Relaxed structures: R3c BiFeO3(11-20) on Pnma SrTa2O6(100)

1 cell of BiFeO3(11-20) on 1 of SrTa2O6(100), with [1-10-1] along [001]; the film is strained by +0.4% and −3.3% in the plane and +1.5% along its normal. The learned potential PET-MAD placed the film on the substrate, for up to three pairs of terminations. DFT then relaxed up to 6 Å on each side of the interface, with the rest of the substrate held and the rest of the film rigid, and the same atoms of each slab alone.

The interface (14 Bi, 14 Fe, 90 O, 8 Sr and 16 Ta atoms), relaxed in r2SCAN+rVV10:
142
Lattice="5.6083 0 0 0 7.6219 0 0 0 56" pbc="T T F"
O 3.246 0.171 7.292
O 3.256 3.652 7.296
Sr 4.843 1.908 7.685
O 1.987 5.719 8.739
Ta 2.438 3.85 8.885
Ta 2.435 7.589 8.884
O 2.75 1.909 9.249
O 0.524 0.361 9.265
O 0.526 3.454 9.264
O 3.594 4.256 10.358
O 3.592 7.184 10.357
Ta 5.375 0.009 11.022
Ta 5.375 3.795 11.022
O 0.252 5.718 11.015
O 4.867 1.907 11.193
Sr 2.585 5.718 12.222
O 1.221 0.266 12.321
O 1.223 3.549 12.32
O 4.384 4.075 12.858
O 4.384 7.357 12.858
Sr 3.018 1.905 13.027
O 0.789 5.716 14.021
O 5.426 1.905 14.209
Ta 0.212 3.841 14.16
Ta 0.212 7.592 14.16
O 2.023 0.383 14.933
O 2.023 3.428 14.933
O 4.827 4.194 15.753
O 4.827 7.239 15.753
Ta 3.016 0.03 16.526
Ta 3.016 3.781 16.526
O 2.621 5.716 16.478
O 3.594 1.905 16.665
Sr 0.214 5.716 17.659
O 1.58 0.264 17.829
O 1.58 3.547 17.829
O 4.028 4.075 18.36
O 4.028 7.357 18.36
Sr 5.394 1.905 18.529
O 2.015 5.716 19.523
O 2.987 1.905 19.711
Ta 2.592 3.841 19.662
Ta 2.592 7.592 19.662
O 0.781 0.383 20.435
O 0.781 3.428 20.435
O 3.586 4.194 21.256
O 3.586 7.239 21.256
Ta 5.396 0.03 22.029
Ta 5.396 3.781 22.029
O 0.183 5.716 21.98
O 4.819 1.905 22.167
Sr 2.59 5.716 23.161
O 1.224 0.264 23.331
O 1.224 3.547 23.331
O 4.37 4.083 23.827
O 4.367 7.35 23.821
Sr 3.016 1.906 24.073
Ta 0.189 0.002 25.139
O 5.404 1.906 25.102
Ta 0.193 3.807 25.142
O 0.728 5.716 25.155
O 1.901 0.391 26.101
O 1.928 3.413 26.065
O 4.659 4.029 26.634
O 4.635 7.403 26.611
O 2.691 5.716 27.482
Ta 2.961 0.042 27.694
Ta 2.949 3.786 27.676
O 3.312 1.907 28.026
Sr 0.197 5.723 28.006
O 1.53 3.856 28.997
O 1.602 7.548 29.096
O 4.261 7.242 29.219
O 4.191 4.151 29.289
O 5.46 1.907 30.302
Fe 0.288 0.092 30.511
Fe 0.304 3.752 30.477
Bi 3.336 2.006 30.65
Bi 3.404 5.804 30.657
O 0 5.714 30.878
O 4.046 0.205 31.83
O 1.496 3.431 31.949
O 4.25 3.523 32.019
O 1.239 0.221 32.2
O 2.668 5.716 33.061
Fe 2.978 0.04 33.432
Bi 0.439 2.108 33.367
Fe 2.958 3.847 33.436
Bi 0.464 5.925 33.403
O 2.637 1.906 33.826
O 1.159 4.02 34.572
O 4.312 7.24 34.754
O 1.495 7.245 34.894
O 3.981 3.965 35.078
O 5.469 1.903 35.865
Fe 0.161 3.848 36.236
Bi 3.229 5.935 36.232
Fe 0.159 0.038 36.251
Bi 3.228 2.127 36.255
O 5.468 5.713 36.62
O 3.979 0.155 37.407
O 1.521 3.473 37.557
O 4.323 3.474 37.751
O 1.177 0.154 37.899
O 2.665 5.714 38.686
Fe 2.965 0.037 39.057
Bi 0.425 2.124 39.053
Fe 2.963 3.849 39.072
Bi 0.424 5.938 39.076
O 2.664 1.903 39.441
O 1.175 3.966 40.228
O 4.325 7.284 40.378
O 1.519 7.285 40.572
O 3.981 3.965 40.72
O 5.469 1.903 41.507
Fe 0.159 0.038 41.893
Bi 3.228 2.127 41.897
Fe 0.161 3.848 41.878
Bi 3.229 5.935 41.874
O 5.468 5.713 42.262
O 3.979 0.155 43.049
O 1.521 3.473 43.199
O 4.321 3.466 43.351
O 1.199 0.16 43.51
O 2.651 5.692 44.257
Bi 0.475 2.086 44.633
Bi 0.457 5.841 44.638
Fe 2.941 0.026 44.688
Fe 2.994 3.836 44.707
O 2.683 1.901 45.062
O 1.248 3.983 45.91
O 4.274 7.131 45.951
O 4.033 4.14 46.244
O 1.552 7.229 46.179
O 5.496 1.876 47.006
Fe 0.047 7.616 47.25
Fe 0.026 3.953 47.331
Bi 3.372 5.92 47.633
Bi 3.426 2.1 47.782
O 5.57 5.786 47.85
O 4.162 0.214 48.527
O 4.554 3.52 48.804

The strained slab of R3c BiFeO3(11-20) alone (14 Bi, 14 Fe and 42 O atoms), relaxed in r2SCAN+rVV10:
70
Lattice="5.6083 0 0 0 7.6219 0 0 0 33.6" pbc="T T F"
O 4.108 7.475 7.115
O 4.084 3.962 7.191
O 5.598 1.913 7.829
Bi 3.386 1.95 8.048
Bi 3.306 5.751 8.065
Fe 5.6 0.097 8.438
Fe 0.046 3.759 8.465
O 5.441 5.728 8.63
O 1.531 3.407 9.595
O 4.181 0.502 9.685
O 1.306 0.199 9.844
O 4.348 3.344 9.822
O 2.736 5.697 10.649
Fe 3.018 0.034 11.081
Bi 0.475 2.034 11.105
Fe 2.992 3.815 11.083
Bi 0.516 5.88 11.139
O 2.658 1.89 11.583
O 1.204 4.025 12.263
O 4.338 7.206 12.432
O 1.53 7.225 12.573
O 4 3.949 12.759
O 5.487 1.887 13.546
Fe 0.177 0.023 13.931
Bi 3.247 2.112 13.936
Fe 0.179 3.833 13.917
Bi 3.247 5.92 13.912
O 5.487 5.698 14.3
O 3.997 0.139 15.088
O 1.539 3.457 15.237
O 4.341 3.459 15.431
O 1.195 0.138 15.58
O 2.683 5.698 16.367
Fe 2.983 0.021 16.738
Bi 0.443 2.108 16.733
Fe 2.982 3.834 16.752
Bi 0.443 5.923 16.757
O 2.683 1.887 17.121
O 1.193 3.95 17.909
O 4.343 7.268 18.058
O 1.537 7.27 18.253
O 4 3.949 18.401
O 5.487 1.887 19.188
Fe 0.177 0.023 19.573
Bi 3.247 2.112 19.578
Fe 0.179 3.833 19.559
Bi 3.247 5.92 19.554
O 5.487 5.698 19.942
O 3.997 0.139 20.73
O 1.539 3.457 20.88
O 4.339 3.451 21.031
O 1.217 0.144 21.191
O 2.67 5.677 21.938
Bi 0.494 2.071 22.313
Bi 0.476 5.826 22.318
Fe 2.959 0.011 22.369
Fe 3.012 3.821 22.387
O 2.702 1.885 22.743
O 1.267 3.968 23.59
O 4.293 7.115 23.632
O 4.051 4.124 23.925
O 1.571 7.214 23.86
O 5.515 1.861 24.686
Fe 0.065 7.601 24.93
Fe 0.044 3.938 25.011
Bi 3.39 5.905 25.313
Bi 3.445 2.084 25.462
O 5.589 5.771 25.531
O 4.18 0.199 26.207
O 4.572 3.505 26.485

The interface (14 Bi, 14 Fe, 90 O, 8 Sr and 16 Ta atoms), relaxed in r2SCAN+rVV10:
142
Lattice="5.6083 0 0 0 7.6219 0 0 0 56" pbc="T T F"
O 3.246 0.171 7.391
O 3.256 3.652 7.395
Sr 4.843 1.908 7.784
O 1.987 5.719 8.838
Ta 2.438 3.85 8.984
Ta 2.435 7.589 8.983
O 2.75 1.909 9.348
O 0.524 0.361 9.364
O 0.526 3.454 9.363
O 3.594 4.256 10.457
O 3.592 7.184 10.456
Ta 5.375 0.009 11.121
Ta 5.375 3.795 11.121
O 0.252 5.718 11.114
O 4.867 1.907 11.292
Sr 2.585 5.718 12.321
O 1.221 0.266 12.42
O 1.223 3.549 12.419
O 4.384 4.075 12.957
O 4.384 7.357 12.957
Sr 3.018 1.905 13.126
O 0.789 5.716 14.12
O 5.426 1.905 14.308
Ta 0.212 3.841 14.259
Ta 0.212 7.592 14.259
O 2.023 0.383 15.032
O 2.023 3.428 15.032
O 4.827 4.194 15.852
O 4.827 7.239 15.852
Ta 3.016 0.03 16.625
Ta 3.016 3.781 16.625
O 2.621 5.716 16.577
O 3.594 1.905 16.764
Sr 0.214 5.716 17.758
O 1.58 0.264 17.928
O 1.58 3.547 17.928
O 4.028 4.075 18.459
O 4.028 7.357 18.459
Sr 5.394 1.905 18.628
O 2.015 5.716 19.622
O 2.987 1.905 19.81
Ta 2.592 3.841 19.761
Ta 2.592 7.592 19.761
O 0.781 0.383 20.534
O 0.781 3.428 20.534
O 3.586 4.194 21.354
O 3.586 7.239 21.354
Ta 5.396 0.03 22.128
Ta 5.396 3.781 22.128
O 0.183 5.716 22.079
O 4.819 1.905 22.266
Sr 2.59 5.716 23.26
O 1.224 0.264 23.43
O 1.224 3.547 23.43
O 4.37 4.083 23.925
O 4.367 7.35 23.92
Sr 3.015 1.906 24.172
Ta 0.188 0.003 25.238
O 5.404 1.906 25.2
Ta 0.192 3.807 25.241
O 0.726 5.717 25.255
O 1.901 0.391 26.2
O 1.927 3.413 26.164
O 4.657 4.028 26.733
O 4.634 7.405 26.71
O 2.69 5.717 27.581
Ta 2.96 0.043 27.793
Ta 2.947 3.787 27.776
O 3.309 1.907 28.127
Sr 0.195 5.724 28.103
O 1.529 3.858 29.097
O 1.601 7.547 29.195
O 4.259 7.241 29.317
O 4.189 4.152 29.387
O 5.457 1.908 30.401
Fe 0.285 0.092 30.609
Fe 0.301 3.753 30.575
Bi 3.333 2.006 30.749
Bi 3.402 5.805 30.756
O 5.607 5.714 30.978
O 4.042 0.205 31.929
O 1.492 3.432 32.047
O 4.246 3.523 32.117
O 1.235 0.221 32.298
O 2.663 5.717 33.16
Fe 2.973 0.042 33.531
Bi 0.435 2.11 33.466
Fe 2.954 3.849 33.534
Bi 0.459 5.927 33.501
O 2.634 1.907 33.923
O 1.155 4.022 34.671
O 4.308 7.242 34.853
O 1.491 7.246 34.993
O 3.977 3.966 35.176
O 5.465 1.905 35.964
Fe 0.155 0.04 36.349
Fe 0.157 3.849 36.334
Bi 3.225 5.936 36.33
Bi 3.224 2.129 36.353
O 5.465 5.715 36.718
O 3.975 0.156 37.505
O 1.517 3.474 37.655
O 4.319 3.476 37.849
O 1.173 0.155 37.998
O 2.661 5.715 38.785
Fe 2.961 0.039 39.156
Bi 0.421 2.126 39.151
Fe 2.959 3.851 39.17
Bi 0.42 5.94 39.174
O 2.66 1.904 39.539
O 1.171 3.967 40.327
O 4.321 7.285 40.476
O 1.515 7.287 40.67
O 3.977 3.966 40.819
O 5.465 1.905 41.606
Fe 0.155 0.04 41.991
Bi 3.224 2.129 41.995
Fe 0.157 3.849 41.977
Bi 3.225 5.936 41.972
O 5.465 5.715 42.36
O 3.975 0.156 43.148
O 1.517 3.474 43.297
O 4.316 3.457 43.454
O 1.167 0.202 43.638
O 2.679 5.762 44.394
Bi 0.446 2.173 44.745
Fe 2.983 0.016 44.799
Fe 2.985 3.904 44.793
Bi 0.419 5.941 44.814
O 2.677 1.864 45.167
O 1.292 3.993 45.856
O 4.403 7.259 46.057
O 4.068 3.944 46.322
O 1.517 7.226 46.392
Fe 0.138 0.12 47.492
O 0.117 2.069 47.501
Bi 3.423 2.11 47.472
Fe 0.813 3.827 47.679
Bi 3.537 5.789 47.815
O 5.572 5.343 48.16
O 2.41 3.66 48.597
O 4.406 0.035 48.707

The strained slab of R3c BiFeO3(11-20) alone (14 Bi, 14 Fe and 42 O atoms), relaxed in r2SCAN+rVV10:
70
Lattice="5.6083 0 0 0 7.6219 0 0 0 33.6" pbc="T T F"
O 4.159 3.889 7.268
O 2.293 7.519 7.376
O 5.559 1.729 7.871
Bi 3.401 1.972 8.184
Fe 0.651 0.027 8.271
Fe 0.069 3.79 8.36
O 0.075 5.795 8.405
Bi 3.359 5.876 8.407
O 4.121 0.136 9.541
O 1.544 3.358 9.571
O 4.422 3.415 9.88
O 1.295 0.192 10.064
O 2.712 5.67 10.692
Fe 3.043 0.049 11.12
Bi 0.467 2.115 11.102
Fe 3.004 3.803 11.14
Bi 0.477 5.941 11.186
O 2.711 1.893 11.59
O 1.194 4.02 12.294
O 4.358 7.189 12.47
O 1.546 7.175 12.657
O 3.994 3.952 12.812
O 5.482 1.89 13.599
Fe 0.172 0.025 13.985
Bi 3.241 2.114 13.989
Fe 0.173 3.835 13.97
Bi 3.241 5.922 13.966
O 5.481 5.7 14.354
O 3.991 0.142 15.141
O 1.533 3.46 15.291
O 4.336 3.461 15.485
O 1.19 0.141 15.633
O 2.678 5.701 16.42
Fe 2.977 0.024 16.791
Bi 0.437 2.111 16.787
Fe 2.976 3.836 16.806
Bi 0.437 5.925 16.81
O 2.677 1.889 17.174
O 1.187 3.953 17.962
O 4.338 7.271 18.112
O 1.532 7.272 18.306
O 3.994 3.952 18.454
O 5.482 1.89 19.241
Fe 0.172 0.025 19.627
Bi 3.241 2.114 19.631
Fe 0.173 3.835 19.612
Bi 3.241 5.922 19.608
O 5.481 5.7 19.996
O 3.991 0.142 20.783
O 1.533 3.46 20.933
O 4.333 3.442 21.09
O 1.183 0.187 21.274
O 2.695 5.747 22.029
Fe 3 0.001 22.435
Bi 0.463 2.158 22.381
Fe 3.002 3.89 22.428
Bi 0.436 5.927 22.45
O 2.694 1.85 22.802
O 1.309 3.978 23.491
O 4.42 7.245 23.692
O 4.085 3.929 23.957
O 1.534 7.212 24.028
Fe 0.155 0.106 25.128
O 0.134 2.055 25.137
Bi 3.439 2.096 25.108
Fe 0.83 3.812 25.315
Bi 3.553 5.774 25.451
O 5.588 5.329 25.796
O 2.427 3.646 26.233
O 4.423 0.02 26.343

The interface (14 Bi, 14 Fe, 90 O, 8 Sr and 16 Ta atoms), relaxed in r2SCAN+rVV10:
142
Lattice="5.6083 0 0 0 7.6219 0 0 0 56" pbc="T T F"
O 3.246 0.171 7.38
O 3.256 3.652 7.384
Sr 4.843 1.908 7.773
O 1.987 5.719 8.828
Ta 2.438 3.85 8.973
Ta 2.435 7.589 8.972
O 2.75 1.909 9.337
O 0.524 0.361 9.353
O 0.526 3.454 9.352
O 3.594 4.256 10.446
O 3.592 7.184 10.445
Ta 5.375 0.009 11.11
Ta 5.375 3.795 11.11
O 0.252 5.718 11.103
O 4.867 1.907 11.281
Sr 2.585 5.718 12.31
O 1.221 0.266 12.409
O 1.223 3.549 12.408
O 4.384 4.075 12.946
O 4.384 7.357 12.946
Sr 3.018 1.905 13.115
O 0.789 5.716 14.109
Ta 0.212 3.841 14.248
Ta 0.212 7.592 14.248
O 5.426 1.905 14.297
O 2.023 0.383 15.021
O 2.023 3.428 15.021
O 4.827 4.194 15.841
O 4.827 7.239 15.841
Ta 3.016 0.03 16.614
Ta 3.016 3.781 16.614
O 2.621 5.716 16.566
O 3.594 1.905 16.753
Sr 0.214 5.716 17.747
O 1.58 0.264 17.917
O 1.58 3.547 17.917
O 4.028 4.075 18.448
O 4.028 7.357 18.448
Sr 5.394 1.905 18.617
O 2.015 5.716 19.612
O 2.987 1.905 19.799
Ta 2.592 3.841 19.75
Ta 2.592 7.592 19.75
O 0.781 0.383 20.523
O 0.781 3.428 20.523
O 3.586 4.194 21.344
O 3.586 7.239 21.344
Ta 5.396 0.03 22.117
Ta 5.396 3.781 22.117
O 0.183 5.716 22.068
O 4.819 1.905 22.255
Sr 2.59 5.716 23.249
O 1.224 0.264 23.419
O 1.224 3.547 23.419
O 4.377 4.079 23.912
O 4.372 7.352 23.922
Sr 3.024 1.908 24.167
O 5.409 1.903 25.216
Ta 0.216 3.81 25.224
O 0.74 5.719 25.219
Ta 0.197 7.62 25.234
O 1.94 3.431 26.148
O 1.933 0.378 26.159
O 4.67 4.065 26.705
O 4.672 7.37 26.741
O 2.667 5.713 27.602
Ta 2.968 0.042 27.766
Ta 2.997 3.796 27.758
O 3.322 1.904 28.038
Sr 0.178 5.711 28.149
O 1.601 3.776 29.148
O 1.567 7.597 29.115
O 4.23 4.144 29.328
O 4.176 7.279 29.429
Fe 0.03 0.048 30.592
O 0.372 1.899 30.583
Bi 2.534 2.043 30.601
Fe 0 3.795 30.571
O 0.427 5.722 30.84
Bi 2.683 5.861 30.793
O 2.008 0.139 31.829
O 1.752 3.58 32.036
O 4.485 3.477 32.093
O 4.796 0.163 32.357
O 3.306 5.706 33.028
Bi 5.547 2.091 33.375
Fe 3.018 0.034 33.49
Fe 3.014 3.82 33.489
Bi 5.54 5.88 33.509
O 3.346 1.884 33.885
O 4.768 4.039 34.679
O 1.649 7.199 34.786
O 4.454 7.167 34.969
O 1.981 3.937 35.139
O 0.493 1.875 35.926
Fe 0.195 0.01 36.311
Bi 2.733 2.099 36.316
Fe 0.193 3.82 36.297
Bi 2.733 5.907 36.292
O 0.493 5.685 36.68
O 1.983 0.127 37.468
O 4.441 3.445 37.617
O 1.639 3.446 37.811
O 4.785 0.126 37.96
O 3.297 5.686 38.747
Fe 2.997 0.009 39.118
Bi 5.537 2.096 39.113
Fe 2.999 3.821 39.132
Bi 5.538 5.91 39.136
O 3.297 1.875 39.501
O 4.787 3.938 40.289
O 1.637 7.256 40.438
O 4.443 7.257 40.632
O 1.981 3.937 40.781
O 0.493 1.875 41.568
Fe 0.193 3.82 41.939
Bi 2.733 5.907 41.934
Fe 0.195 0.01 41.953
Bi 2.733 2.099 41.958
O 0.493 5.685 42.322
O 1.983 0.127 43.11
O 4.441 3.445 43.259
O 1.636 3.408 43.45
O 4.746 0.147 43.558
O 3.197 5.646 44.299
Bi 5.444 5.794 44.616
Bi 5.476 2.059 44.743
Fe 2.921 0.002 44.792
Fe 2.879 3.81 44.855
O 3.287 1.876 45.207
O 4.644 4.026 45.885
O 4.361 7.003 46.092
O 1.67 7.286 46.218
O 1.797 4.098 46.469
O 5.519 1.76 47.165
Fe 0.163 4.151 47.443
Fe 5.536 7.532 47.477
Bi 2.783 5.992 47.625
Bi 3.46 2.125 47.847
O 0.599 5.927 48.153
O 3.961 0.152 48.602
O 4.558 3.704 48.72

The strained slab of R3c BiFeO3(11-20) alone (14 Bi, 14 Fe and 42 O atoms), relaxed in r2SCAN+rVV10:
70
Lattice="5.6083 0 0 0 7.6219 0 0 0 33.6" pbc="T T F"
O 4.044 3.908 7.287
O 4.184 0.001 7.392
O 0.616 1.942 7.767
Bi 3.362 5.796 8.176
Bi 2.812 2.024 8.269
Fe 0.129 0.162 8.441
Fe 0.004 3.68 8.36
O 5.549 5.679 8.64
O 1.879 0.248 9.481
O 1.666 3.478 9.675
O 4.416 3.174 9.772
O 4.758 0.256 10.098
O 3.356 5.66 10.608
Fe 2.947 0.004 11.077
Fe 2.951 3.785 11.117
Bi 5.534 5.864 11.185
Bi 5.535 2.033 11.257
O 3.287 1.847 11.662
O 4.767 4.011 12.339
O 1.665 7.18 12.464
O 4.457 7.154 12.658
O 1.977 3.926 12.83
O 0.489 1.864 13.617
Fe 0.191 0 14.003
Bi 2.73 2.089 14.007
Fe 0.19 3.809 13.988
Bi 2.73 5.896 13.984
O 0.49 5.675 14.372
O 1.98 0.116 15.159
O 4.438 3.434 15.309
O 1.635 3.435 15.503
O 4.782 0.115 15.651
O 3.293 5.675 16.438
Bi 5.534 2.085 16.805
Fe 2.995 3.811 16.824
Bi 5.534 5.899 16.828
Fe 2.994 7.62 16.809
O 3.294 1.864 17.193
O 4.784 3.927 17.98
O 1.634 7.245 18.13
O 4.439 7.247 18.324
O 1.977 3.926 18.472
O 0.489 1.864 19.259
Fe 0.191 0 19.645
Bi 2.73 2.089 19.649
Fe 0.19 3.809 19.631
Bi 2.73 5.896 19.626
O 0.49 5.675 20.014
O 1.98 0.116 20.801
O 4.438 3.434 20.951
O 1.633 3.398 21.141
O 4.743 0.137 21.25
O 3.193 5.635 21.991
Bi 5.441 5.784 22.307
Bi 5.473 2.048 22.435
Fe 2.875 3.799 22.547
Fe 2.918 7.613 22.484
O 3.284 1.865 22.898
O 4.641 4.015 23.577
O 4.357 6.992 23.783
O 1.667 7.276 23.909
O 1.794 4.088 24.161
O 5.516 1.75 24.857
Fe 0.16 4.141 25.135
Fe 5.532 7.522 25.169
Bi 2.779 5.981 25.317
Bi 3.456 2.115 25.538
O 0.596 5.916 25.845
O 3.957 0.141 26.294
O 4.555 3.693 26.411
